Relaxed structures from a DFT study of the gas-phase oxidative addition RhCl(PF3) + HI → RhHClI(PF3)

They can include metastable forms and fragments. Learned potentials proposed many of the starting structures.

A free molecule (1 Cl, 3 F, 1 H, 1 I, 1 P and 1 Rh atoms, singlet), relaxed in ωB97X-D3(BJ):
8
pbc="F F F"
Rh -0.27 0.462 1.172
Cl -0.083 -1.31 2.549
F 0.926 0.23 -1.705
P -0.079 -0.377 -0.712
F 0.388 -1.844 -0.745
F -1.35 -0.477 -1.576
H 1.207 0.638 1.017
I -0.74 2.678 0.001

The reactants' complex (1 Cl, 3 F, 1 H, 1 I, 1 P and 1 Rh atoms, triplet), relaxed in ωB97X-D3(BJ):
8
pbc="F F F"
Rh 0 0.026 0.986
Cl -0.92 -0.351 3.079
F 2.636 -0.019 -0.937
P 1.188 0.545 -0.783
F 0.647 0.14 -2.197
F 1.49 2.047 -1.091
I -2.215 -1.076 -0.265
H -2.827 -1.312 1.209
